Relaxed structures from a DFT study of these cases:
- tetrakis(dimethylamido)hafnium adsorbed on a full inhibitor layer of acetic acid (bound by AcOH + OH* → C2H3O2* + H2O; 3.4 per nm²) on amorphous WO3 with 4.1 OH per nm² (a model of tungsten's native oxide)
- the reaction O-H* + Hf(NMe2)4 → O-Hf(NMe2)3* + HNMe2 (Hf(NMe2)4 = tetrakis(dimethylamido)hafnium) at a full inhibitor layer of acetic acid (bound by AcOH + OH* → C2H3O2* + H2O; 3.4 per nm²) on amorphous WO3 with 4.1 OH per nm² (a model of tungsten's native oxide)
- the reaction [C2H3O2]* + Hf(NMe2)4 → NMe2* + [C2H3O2]Hf(NMe2)3 (Hf(NMe2)4 = tetrakis(dimethylamido)hafnium) at a full inhibitor layer of acetic acid (bound by AcOH + OH* → C2H3O2* + H2O; 3.4 per nm²) on amorphous WO3 with 4.1 OH per nm² (a model of tungsten's native oxide)
- tetrakis(dimethylamido)hafnium adsorbed on a full inhibitor layer of acetic acid (bound by AcOH + OH* → C2H3O2* + H2O; 3.4 per nm²), less one molecule per cell, on amorphous WO3 with 4.1 OH per nm² (a model of tungsten's native oxide)
- the reaction O-H* + Hf(NMe2)4 → O-Hf(NMe2)3* + HNMe2 (Hf(NMe2)4 = tetrakis(dimethylamido)hafnium) at a full inhibitor layer of acetic acid (bound by AcOH + OH* → C2H3O2* + H2O; 3.4 per nm²), less one molecule per cell, on amorphous WO3 with 4.1 OH per nm² (a model of tungsten's native oxide)
- the reaction Hf(NMe2)4 → HfC8H24N4(H2)* (in which the surface's O-H bond parts, with what it took from the surface in brackets; Hf(NMe2)4 = tetrakis(dimethylamido)hafnium) at a full inhibitor layer of acetic acid (bound by AcOH + OH* → C2H3O2* + H2O; 3.4 per nm²), less one molecule per cell, on amorphous WO3 with 4.1 OH per nm² (a model of tungsten's native oxide)
- the reaction [C2H3O2]* + Hf(NMe2)4 → NMe2* + [C2H3O2]Hf(NMe2)3 (Hf(NMe2)4 = tetrakis(dimethylamido)hafnium) at a full inhibitor layer of acetic acid (bound by AcOH + OH* → C2H3O2* + H2O; 3.4 per nm²), less one molecule per cell, on amorphous WO3 with 4.1 OH per nm² (a model of tungsten's native oxide)

They can include metastable forms and reference structures, such as a clean host or a free molecule. Learned potentials proposed many of the starting structures, and made any amorphous part.

A slab (C18H40HfN4O80W24), relaxed in r2SCAN+rVV10 with the first 41 atoms held:
167
Lattice="13 0 0 -6.5 11.2583 0 0 0 32.5" pbc="T T F"
O 9.265 6.312 6
O 4.03 7.802 6.834
O 5.083 1.396 6.901
O 6.802 7.093 6.996
W 8.525 6.497 7.505
O 9.619 2.319 7.848
W 5.19 7.299 7.954
O -4.59 11.031 8.09
O 8.461 4.839 8.161
O -3.351 7.589 8.39
W 5.209 1.922 8.495
O -0.436 8.037 8.541
O 4.078 3.421 8.591
O 6.772 2.964 8.651
O 0 2.267 8.779
O 4.562 5.848 8.786
O 1.914 5.646 9.039
W 8.707 3.062 9.056
O 5.324 8.605 9.173
O 6.236 0.538 9.312
O -2.498 9.727 9.434
O 3.776 1.086 9.534
O 7.17 6.813 9.628
W -1.751 8.041 9.59
W 3.143 4.679 9.686
W -3.952 10.958 9.659
O -5.116 9.355 10.006
O -2.032 6.262 10.066
O 8.383 1.628 10.191
O 9.856 3.882 10.182
O 2.038 3.284 10.321
W 0.402 2.379 10.408
O 1.269 0.734 10.642
W 6.707 8.163 10.662
O -0.513 4.042 10.75
W 7.045 0.512 11.014
O 11.819 1.503 11.228
O 2.555 7.682 11.188
O 1.342 10.29 11.179
O 3.686 5.254 11.291
O -0.996 8.367 11.286
O 5.694 9.825 11.318
W -1.924 4.934 11.428
O 5.378 0.162 11.74
O 5.27 7.306 11.655
O -3.487 10.33 11.782
O 9.252 5.771 12.014
O 7.754 7.899 12.246
W 5.111 11.232 12.208
W 3.578 7.026 12.363
O 3.208 1.651 12.515
O 7.209 1.697 12.525
O -0.999 6.1 12.452
O 3.456 10.97 12.69
O 0.584 2.747 12.838
O 10.552 3.735 12.779
W 3.874 0.144 12.905
W -0.705 8.139 13.115
O 1.005 8.685 13.285
W 8.785 6.806 13.375
O 2.296 6.009 13.477
O -2.66 7.672 13.478
O 3.55 8.411 13.603
O -1.349 9.664 13.658
O 6.065 11.222 13.688
O 4.609 5.813 14.016
O 7.247 5.913 14.059
O 5.259 0.93 14.187
W 6.792 1.85 14.342
O 7.916 0.009 14.39
O 2.653 3.403 14.399
O 6.129 3.464 14.378
W 2.354 9.744 14.446
W 0.718 3.147 14.531
O -3.753 10.918 14.496
O 8.617 2.784 14.551
O 9.635 5.405 14.573
W 10.165 3.672 14.671
O 10.904 1.761 14.83
O -0.886 4.005 14.752
O -0.364 7.085 14.802
W 2.975 5.143 14.996
O -4.623 8.197 15.04
W 5.993 5.499 15.352
O 3.925 10.412 15.359
O 0.441 1.673 15.496
W 11.744 0.423 15.694
O 1.231 4.709 15.705
W -4.59 9.848 15.679
O 1.664 9.029 15.826
H -1.556 9.077 15.876
C -0.636 7.179 16.042
O 4.394 4.59 16.058
O 6.723 10.354 16.055
O 2.822 6.636 16.213
O 5.902 6.967 16.206
O 6.775 1.531 16.281
H 0.412 5.572 16.333
H 3.389 1.579 16.512
O 10.239 3.756 16.574
C -1.484 8.245 16.569
O 7.007 4.52 16.654
H -2.467 7.794 16.739
O -0.199 6.3 16.848
H 2.147 2.736 17.085
C 6.516 0.685 17.24
O -3.68 9.937 17.169
O 11.463 0.802 17.329
O 5.369 0.257 17.431
C 3.061 2.191 17.355
O 9.651 5.73 17.439
H 3.825 2.97 17.507
H 4.227 8.36 17.505
H -1.135 8.591 17.544
C 10.161 4.649 17.591
C 2.946 6.655 17.563
H 8.596 0.752 17.749
C 7.062 4.307 17.992
H 2.57 8.693 17.976
C 7.671 0.304 18.1
C 3.388 7.982 18.09
H 1.24 10.475 18.117
O 2.719 5.678 18.233
O 7.788 3.457 18.438
N 2.86 1.421 18.545
H 5.132 5.024 18.556
H 6.399 6.241 18.579
H -5.687 10.986 18.594
H -1.124 4.244 18.737
C -2.208 4.134 18.839
C 6.181 5.196 18.81
H 10.571 3.075 18.961
Hf -2.653 10.82 19.047
H 7.462 0.638 19.119
H -1.721 7.043 19.096
H 3.65 7.885 19.14
H 1.075 2.335 19.178
H 5.181 2.354 19.255
H -3.288 7.832 19.285
H 0.337 8.322 19.437
H 6.771 9.489 19.389
C 2.114 2.18 19.516
C -5.708 10.448 19.541
H 2.542 3.184 19.656
H -2.546 4.712 19.696
C -2.275 7.783 19.69
N -1.631 9.082 19.668
H 6.344 4.996 19.865
C -0.266 8.94 20.125
N -4.374 10.242 20.06
H 0.216 9.913 20.222
H -6.324 11.037 20.237
C 5.286 2.05 20.297
N 4.905 0.668 20.476
H 2.086 1.661 20.475
H 6.328 2.223 20.601
H -2.335 7.384 20.716
H 4.66 2.727 20.901
H -0.218 8.437 21.104
H -4.972 8.618 21.267
C -4.428 9.573 21.337
H -3.427 9.365 21.712
C 5.154 0.252 21.837
H -1.541 10.446 21.958
H 6.195 0.451 22.133
H -4.958 10.184 22.084
H 4.515 0.8 22.547

A slab (C18H40HfN4O80W24), relaxed in r2SCAN+rVV10 with the first 41 atoms held:
167
Lattice="13 0 0 -6.5 11.2583 0 0 0 32.5" pbc="T T F"
O 9.265 6.312 6
O 4.03 7.802 6.834
O 5.083 1.396 6.901
O 6.802 7.093 6.996
W 8.525 6.497 7.505
O 9.619 2.319 7.848
W 5.19 7.299 7.954
O -4.59 11.031 8.09
O 8.461 4.839 8.161
O -3.351 7.589 8.39
W 5.209 1.922 8.495
O -0.436 8.037 8.541
O 4.078 3.421 8.591
O 6.772 2.964 8.651
O 0 2.267 8.779
O 4.562 5.848 8.786
O 1.914 5.646 9.039
W 8.707 3.062 9.056
O 5.324 8.605 9.173
O 6.236 0.538 9.312
O -2.498 9.727 9.434
O 3.776 1.086 9.534
O 7.17 6.813 9.628
W -1.751 8.041 9.59
W 3.143 4.679 9.686
W -3.952 10.958 9.659
O -5.116 9.355 10.006
O -2.032 6.262 10.066
O 8.383 1.628 10.191
O 9.856 3.882 10.182
O 2.038 3.284 10.321
W 0.402 2.379 10.408
O 1.269 0.734 10.642
W 6.707 8.163 10.662
O -0.513 4.042 10.75
W 7.045 0.512 11.014
O 11.819 1.503 11.228
O 2.555 7.682 11.188
O 1.342 10.29 11.179
O 3.686 5.254 11.291
O -0.996 8.367 11.286
O 5.691 9.823 11.317
W -1.922 4.945 11.428
O 5.265 7.307 11.651
O 5.382 0.169 11.754
O -3.479 10.334 11.77
O 9.267 5.755 11.997
O 7.751 7.881 12.223
W 5.101 11.232 12.2
O -0.99 6.105 12.45
W 3.577 7.027 12.365
O 7.227 1.699 12.524
O 3.193 1.623 12.596
O 3.447 10.971 12.688
O 10.592 3.746 12.796
W 3.874 0.108 12.935
O 0.57 2.745 12.862
W -0.691 8.134 13.138
O 1.023 8.694 13.265
W 8.788 6.797 13.36
O -2.674 7.687 13.433
O 2.294 6.026 13.51
O 3.569 8.414 13.602
O -1.327 9.663 13.669
O 6.067 11.245 13.669
O 4.605 5.779 13.988
O 7.246 5.839 13.983
O 5.284 0.923 14.208
W 6.808 1.846 14.339
O 7.918 0.019 14.392
O 2.628 3.439 14.438
O 6.139 3.463 14.374
W 2.347 9.747 14.423
O 8.645 2.816 14.514
W 0.717 3.149 14.548
O -3.712 10.817 14.501
O 9.654 5.432 14.574
W 10.183 3.688 14.673
O 10.928 1.789 14.819
O -0.853 4.05 14.796
O -0.398 7.151 14.818
O 8.284 8.093 14.947
W 3.018 5.174 15.018
W 6.03 5.479 15.313
O 3.903 10.442 15.356
O 0.468 1.665 15.494
W -4.682 9.75 15.614
W 11.749 0.421 15.678
O 1.276 4.68 15.829
O 1.669 9.03 15.807
O 6.634 10.303 15.99
O 4.429 4.588 16.062
O 5.91 6.986 16.095
C -0.657 7.19 16.102
H -1.474 9.157 16.114
O 2.858 6.66 16.213
O 6.881 1.651 16.267
H 0.632 5.418 16.258
H -2.611 7.801 16.275
H 2.666 1.201 16.477
H 4.002 2.344 16.579
O 10.215 3.761 16.581
O 7.089 4.61 16.641
C -1.635 8.185 16.579
H 4.328 0.607 16.664
O -0.141 6.369 16.865
C 3.631 1.385 16.972
O -3.913 9.683 17.13
O 11.527 0.822 17.316
H 9.216 1.68 17.311
H 4.259 8.499 17.331
H 2.362 11.205 17.299
C 7.164 1.173 17.449
C -2.536 4.634 17.595
O -3.087 5.702 17.635
C 3.076 6.739 17.559
C 8.591 0.907 17.747
H -1.635 8.26 17.661
H 2.625 8.768 17.925
C 7.296 4.623 17.989
C 3.489 8.107 17.995
H -0.654 3.793 18.097
H 7.357 6.755 18.136
O 6.26 0.932 18.242
H 0.265 9.814 18.194
H 2.407 3.249 18.334
O 2.945 5.783 18.276
N 3.463 1.418 18.397
H 1.389 1.793 18.39
O 7.718 3.636 18.532
C -1.582 4.081 18.596
C 6.956 5.901 18.681
H 5.868 6.008 18.72
H 8.744 0.852 18.822
C 2.329 2.238 18.761
H 10.993 3.169 19.02
H 3.839 8.065 19.023
H 0.107 8.332 19.142
C 0.243 9.422 19.21
H -1.381 4.816 19.37
H 7.356 5.872 19.691
H 1.24 9.578 19.659
H -3.906 9.921 19.692
H 2.238 2.325 19.846
Hf 4.752 0.644 19.857
N -0.795 10.038 20.004
H -5.271 10.756 20.45
H 4.202 3.582 20.532
C -4.256 10.365 20.626
H 5.864 4.147 20.741
N 5.595 2.075 21.003
N 3.139 0.15 21.073
C 5.115 3.435 21.115
H -1.252 8.316 21.15
H 7.632 2.543 21.285
C -0.891 9.348 21.279
H -4.344 9.564 21.376
H 7.197 0.85 21.588
C 6.853 1.883 21.694
H 0.09 9.282 21.776
H -1.584 9.858 21.951
H 1.684 1.171 22.209
H 4.898 3.705 22.16
C 2.695 0.744 22.306
H 3.378 1.534 22.619
H 6.763 2.097 22.769
H -3.863 11.256 23.116

A slab (C18H40HfN4O80W24), relaxed in r2SCAN+rVV10 with the first 41 atoms held:
167
Lattice="13 0 0 -6.5 11.2583 0 0 0 32.5" pbc="T T F"
O 9.265 6.312 6
O 4.03 7.802 6.834
O 5.083 1.396 6.901
O 6.802 7.093 6.996
W 8.525 6.497 7.505
O 9.619 2.319 7.848
W 5.19 7.299 7.954
O -4.59 11.031 8.09
O 8.461 4.839 8.161
O -3.351 7.589 8.39
W 5.209 1.922 8.495
O -0.436 8.037 8.541
O 4.078 3.421 8.591
O 6.772 2.964 8.651
O 0 2.267 8.779
O 4.562 5.848 8.786
O 1.914 5.646 9.039
W 8.707 3.062 9.056
O 5.324 8.605 9.173
O 6.236 0.538 9.312
O -2.498 9.727 9.434
O 3.776 1.086 9.534
O 7.17 6.813 9.628
W -1.751 8.041 9.59
W 3.143 4.679 9.686
W -3.952 10.958 9.659
O -5.116 9.355 10.006
O -2.032 6.262 10.066
O 8.383 1.628 10.191
O 9.856 3.882 10.182
O 2.038 3.284 10.321
W 0.402 2.379 10.408
O 1.269 0.734 10.642
W 6.707 8.163 10.662
O -0.513 4.042 10.75
W 7.045 0.512 11.014
O 11.819 1.503 11.228
O 2.555 7.682 11.188
O 1.342 10.29 11.179
O 3.686 5.254 11.291
O -0.996 8.367 11.286
O 5.685 9.822 11.313
W -1.929 4.934 11.432
O 5.261 7.302 11.646
O 5.381 0.155 11.739
O -3.485 10.337 11.779
O 9.244 5.77 11.997
O 7.74 7.893 12.233
W 5.099 11.229 12.201
W 3.577 7.038 12.371
O 3.214 1.658 12.5
O 7.205 1.696 12.526
O -1.003 6.091 12.454
O 3.443 10.977 12.678
O 0.588 2.729 12.817
O 10.535 3.732 12.77
W 3.874 0.152 12.904
W -0.739 8.149 13.127
O 0.998 8.717 13.291
W 8.784 6.789 13.372
O -2.666 7.693 13.418
O 2.283 6.014 13.47
O 3.552 8.419 13.604
O -1.357 9.679 13.685
O 6.052 11.222 13.682
O 4.593 5.813 14.004
O 7.224 5.931 14.048
O 5.25 0.944 14.183
W 6.793 1.854 14.347
O 7.905 0.029 14.402
O 2.646 3.407 14.382
O 6.133 3.472 14.388
W 2.304 9.735 14.427
W 0.714 3.14 14.511
O 9.626 5.409 14.55
O -3.768 10.931 14.485
O 8.609 2.792 14.562
W 10.167 3.665 14.669
O -0.883 4.012 14.717
O 10.899 1.772 14.831
O -0.371 7.099 14.81
W 2.964 5.145 14.986
O -4.604 8.197 15.03
W 5.981 5.511 15.345
O 3.91 10.418 15.341
O 0.439 1.674 15.48
W 11.725 0.408 15.68
O 1.226 4.694 15.706
W -4.592 9.848 15.665
O 1.645 9.05 15.837
H -1.461 9.131 15.931
O 6.72 10.347 16.035
O 4.382 4.598 16.051
C -0.6 7.198 16.058
O 2.799 6.642 16.199
O 5.881 6.981 16.196
O 6.752 1.537 16.291
H 0.423 5.558 16.323
H 3.367 1.555 16.484
O 10.255 3.789 16.566
C -1.399 8.29 16.614
O 7.012 4.546 16.655
H -2.392 7.871 16.802
O -0.17 6.304 16.85
H 2.199 2.783 17.069
C 6.507 0.658 17.226
O -3.679 9.946 17.156
O 11.459 0.779 17.321
C 3.084 2.19 17.327
H 8.541 0.079 17.408
O 5.362 0.23 17.426
O -3.314 5.78 17.406
H 4.072 8.47 17.44
H 3.894 2.926 17.459
C 2.922 6.669 17.547
C 10.183 4.696 17.572
H -1.01 8.613 17.58
C 7.072 4.364 17.992
C 7.686 0.285 18.053
C 3.316 8.011 18.076
H 2.439 8.66 18.059
O 2.727 5.687 18.221
N 2.859 1.441 18.524
O 7.825 3.545 18.458
H 5.12 5.038 18.543
H 6.355 6.285 18.557
H -5.691 11.091 18.553
H 7.951 1.16 18.653
H -1.11 4.336 18.742
H 0.961 10.695 18.692
C -2.191 4.19 18.827
C 6.164 5.237 18.799
H 10.617 3.125 18.941
Hf -2.687 10.811 19.029
H 5.314 2.288 19.147
H 1.118 2.432 19.149
H -1.67 7.091 19.134
H 3.67 7.903 19.098
H -3.262 7.845 19.213
H 6.696 9.603 19.312
C 2.147 2.231 19.493
C -5.746 10.537 19.488
H 2.616 3.217 19.632
H -2.558 4.754 19.681
C -2.283 7.81 19.696
H 0.331 8.403 19.742
N -1.666 9.122 19.748
H 6.33 5.053 19.856
N -4.428 10.265 20.02
C 5.335 2.044 20.209
H -6.347 11.139 20.187
C -0.36 9.007 20.357
N 4.837 0.713 20.45
H 2.094 1.713 20.451
H 0.086 9.991 20.509
H 6.369 2.156 20.567
H 4.733 2.805 20.733
H -2.418 7.39 20.706
H 7.888 8.617 21.145
H -0.413 8.505 21.336
C -4.532 9.545 21.268
H -3.547 9.281 21.649
C 4.912 0.391 21.855
H -5.052 10.144 22.03
H -1.863 10.61 22.03
H 5.926 0.555 22.251
H 4.237 1.028 22.448

A slab (C10H16O80W24), relaxed in r2SCAN+rVV10 with the first 41 atoms held:
130
Lattice="13 0 0 -6.5 11.2583 0 0 0 27.5" pbc="T T F"
O 9.265 6.312 6
O 4.03 7.802 6.834
O 5.083 1.396 6.901
O 6.802 7.093 6.995
W 8.525 6.497 7.505
O 9.619 2.319 7.848
W 5.19 7.299 7.954
O -4.59 11.031 8.09
O 8.461 4.839 8.161
O -3.351 7.589 8.39
W 5.209 1.922 8.495
O -0.436 8.037 8.541
O 4.078 3.421 8.591
O 6.772 2.964 8.651
O 0 2.267 8.779
O 4.562 5.848 8.786
O 1.914 5.646 9.039
W 8.707 3.062 9.056
O 5.324 8.605 9.173
O 6.236 0.538 9.312
O -2.498 9.727 9.434
O 3.776 1.086 9.534
O 7.17 6.813 9.628
W -1.751 8.041 9.59
W 3.143 4.679 9.686
W -3.952 10.958 9.659
O -5.116 9.355 10.006
O -2.032 6.262 10.066
O 8.383 1.628 10.191
O 9.856 3.882 10.182
O 2.038 3.284 10.321
W 0.402 2.379 10.407
O 1.269 0.734 10.642
W 6.707 8.163 10.662
O -0.513 4.042 10.75
W 7.045 0.512 11.014
O 11.819 1.503 11.228
O 2.555 7.682 11.188
O 1.342 10.29 11.179
O 3.686 5.254 11.291
O -0.996 8.367 11.286
O 5.705 9.823 11.319
W -1.937 4.935 11.448
O 5.265 7.303 11.641
O 5.38 0.158 11.743
O -3.485 10.365 11.77
O 9.265 5.772 12.004
O 7.752 7.873 12.209
W 5.116 11.228 12.211
W 3.571 7.037 12.378
O 3.223 1.672 12.522
O 7.228 1.693 12.496
O -1.006 6.109 12.456
O 3.464 10.961 12.682
O 10.599 3.744 12.772
W 3.868 0.159 12.929
O 0.577 2.746 12.864
W -0.717 8.142 13.134
O 1.001 8.641 13.289
W 8.777 6.802 13.383
O 2.303 5.996 13.462
O -2.676 7.683 13.467
O 3.563 8.417 13.601
O -1.339 9.676 13.649
O 6.069 11.23 13.686
O 4.606 5.807 14.016
O 7.251 5.872 14.038
O 5.275 0.953 14.191
W 6.799 1.884 14.333
O 1.395 11.24 14.326
O 8.639 2.835 14.446
O 2.644 3.386 14.428
O 6.121 3.492 14.358
W 2.338 9.745 14.445
O -3.746 10.924 14.489
W 0.718 3.147 14.558
O 9.656 5.426 14.559
W 10.175 3.685 14.698
O 10.909 1.782 14.797
O -0.885 4.025 14.778
O -0.442 7.144 14.855
O 8.256 8.177 14.891
W 2.981 5.136 15.006
W 5.995 5.49 15.344
O 3.884 10.443 15.361
O 0.432 1.683 15.533
W -4.702 9.822 15.589
W 11.715 0.442 15.713
O 1.23 4.725 15.705
O 1.639 9.035 15.821
O 4.389 4.575 16.061
C -0.614 7.249 16.116
H -1.431 9.214 16.089
O 6.619 10.358 16.052
O 7.025 1.609 16.197
O 2.832 6.649 16.184
O 5.896 6.975 16.167
H 0.427 5.622 16.342
O 10.17 3.764 16.576
O 6.998 4.557 16.672
C -1.4 8.329 16.715
O -0.137 6.357 16.882
H -2.408 7.929 16.854
O 5.759 0.028 17.137
C 6.804 0.615 17.112
O -3.877 9.726 17.065
O 11.383 0.863 17.324
H 8.832 0.101 17.447
H 4.103 8.488 17.412
O -3.182 5.787 17.457
C 2.936 6.7 17.542
C 10.267 4.684 17.592
H -1.019 8.584 17.7
C 7.964 0.423 18.026
C 7.044 4.366 18.021
H 2.467 8.7 18.026
C 3.34 8.045 18.051
O 2.715 5.732 18.221
H 8.226 1.381 18.476
O 7.89 3.659 18.499
H -0.977 3.945 18.49
H 5.001 4.753 18.489
H 6.046 6.16 18.564
C -2.017 4.132 18.77
C 5.993 5.093 18.791
H 1.224 10.942 18.786
H 10.542 3.174 19.043
H 3.691 7.948 19.075
H -2.057 4.836 19.596
H 6.141 4.923 19.853

A slab (C18H40HfN4O80W24), relaxed in r2SCAN+rVV10 with the first 41 atoms held:
167
Lattice="13 0 0 -6.5 11.2583 0 0 0 32.5" pbc="T T F"
O 9.265 6.312 6
O 4.03 7.802 6.834
O 5.083 1.396 6.901
O 6.802 7.093 6.996
W 8.525 6.497 7.505
O 9.619 2.319 7.848
W 5.19 7.299 7.954
O -4.59 11.031 8.09
O 8.461 4.839 8.161
O -3.351 7.589 8.39
W 5.209 1.922 8.495
O -0.436 8.037 8.541
O 4.078 3.421 8.591
O 6.772 2.964 8.651
O 0 2.267 8.779
O 4.562 5.848 8.786
O 1.914 5.646 9.039
W 8.707 3.062 9.056
O 5.324 8.605 9.173
O 6.236 0.538 9.312
O -2.498 9.727 9.434
O 3.776 1.086 9.534
O 7.17 6.813 9.628
W -1.751 8.041 9.59
W 3.143 4.679 9.686
W -3.952 10.958 9.659
O -5.116 9.355 10.006
O -2.032 6.262 10.066
O 8.383 1.628 10.191
O 9.856 3.882 10.182
O 2.038 3.284 10.321
W 0.402 2.379 10.408
O 1.269 0.734 10.642
W 6.707 8.163 10.662
O -0.513 4.042 10.75
W 7.045 0.512 11.014
O 11.819 1.503 11.228
O 2.555 7.682 11.188
O 1.342 10.29 11.179
O 3.686 5.254 11.291
O -0.996 8.367 11.286
O 5.634 9.814 11.205
W -1.916 4.961 11.41
O 5.27 7.312 11.661
O 5.375 0.234 11.766
O -3.479 10.431 11.791
O 9.271 5.766 11.972
W 5.103 11.201 12.149
O 7.776 7.946 12.213
O -0.996 6.109 12.432
W 3.567 7.034 12.404
O 7.285 1.687 12.518
O 3.438 11.028 12.635
O 10.554 3.704 12.711
O 3.213 1.69 12.776
O 0.596 2.586 12.807
W 3.898 0.149 12.987
W -0.677 8.155 13.167
W 8.769 6.821 13.316
O 1.045 8.706 13.26
O -2.676 7.685 13.42
O 3.655 8.523 13.509
O -1.319 9.7 13.638
O 6.101 11.048 13.585
O 2.278 6.253 13.746
O 7.221 5.888 13.871
O 4.602 5.849 14.02
O 5.341 0.963 14.246
W 2.397 9.782 14.345
O 1.387 11.247 14.33
W 6.89 1.833 14.355
O 6.266 3.479 14.377
O 8.858 2.672 14.541
W 0.46 2.955 14.498
O -0.764 4.304 14.485
O 11.466 1.963 14.618
W 10.281 3.727 14.578
O 9.611 5.386 14.559
O -3.626 10.784 14.562
O 2.08 3.776 14.757
O -0.493 7.303 14.856
O 8.322 8.08 14.937
W 6.035 5.435 15.233
O 3.932 10.659 15.203
W 2.927 5.416 15.326
O 0.701 1.331 15.378
W 11.929 0.405 15.608
W -4.645 9.718 15.624
O 1.843 9.069 15.785
O 6.619 10.176 16.008
O 4.424 4.622 16.07
O 6.115 6.884 16.133
O 3.56 7.205 16.088
C -1.034 7.291 16.098
H -1.281 9.429 16.07
O 7.101 1.623 16.233
H 3.573 2.153 16.503
O 10.603 3.638 16.484
O 7.262 4.571 16.475
O -1.398 6.258 16.598
O -0.191 3.398 16.821
O 1.903 5.4 16.777
C -1.049 8.621 16.761
H 9.236 6.306 16.976
H -0.04 8.837 17.116
H 5.123 9.075 17.069
O -3.886 9.593 17.138
O 11.543 0.848 17.209
H 1.957 2.379 17.201
C 7.076 0.728 17.252
C -1.323 3.605 17.256
C 3.845 7.433 17.32
H 9.197 0.62 17.409
C 3 2.19 17.443
O 6.099 0.063 17.468
H 3.466 9.515 17.468
H -1.745 8.63 17.592
H 5.494 2.861 17.697
C 7.868 4.823 17.661
H 7.76 6.951 17.678
C 4.269 8.81 17.684
C 8.512 6.169 17.78
H 3.073 1.187 17.894
C 8.328 0.75 18.057
O 3.794 6.558 18.209
N 3.523 3.199 18.333
H 1.299 7.324 18.336
H 8.418 1.742 18.507
O 7.886 3.983 18.526
C 4.918 2.934 18.625
C -1.648 3.759 18.693
H -0.736 6.307 18.734
H 9.007 6.254 18.744
H 4.546 8.862 18.734
H -2.481 4.446 18.821
H 1.8 11.24 18.825
H 11.022 2.776 19.042
Hf 2.594 4.9 18.994
H 1.013 2.094 19.063
H 5.035 1.979 19.158
H 5.355 3.726 19.229
H -0.761 4.059 19.247
N 1.192 6.951 19.279
C -0.257 6.862 19.534
H -0.703 7.861 19.585
H 2.858 8.022 20.015
C 0.946 2.453 20.088
H 4.845 7.003 20.144
H 1.307 8.894 20.145
N 1.209 3.879 20.179
C 1.796 7.916 20.215
H -0.061 2.211 20.457
H -0.427 6.359 20.482
N 3.854 5.2 20.599
H 1.656 1.873 20.7
H 5.888 5.732 20.79
C 4.885 6.184 20.856
H 1.677 7.542 21.232
H 3.303 3.317 21.383
C 0.775 4.358 21.474
H 5.003 3.745 21.606
C 3.978 4.144 21.593
H -0.322 4.333 21.578
H 1.12 5.378 21.657
H 4.791 6.594 21.873
H 1.178 3.732 22.284
H 3.768 4.521 22.606
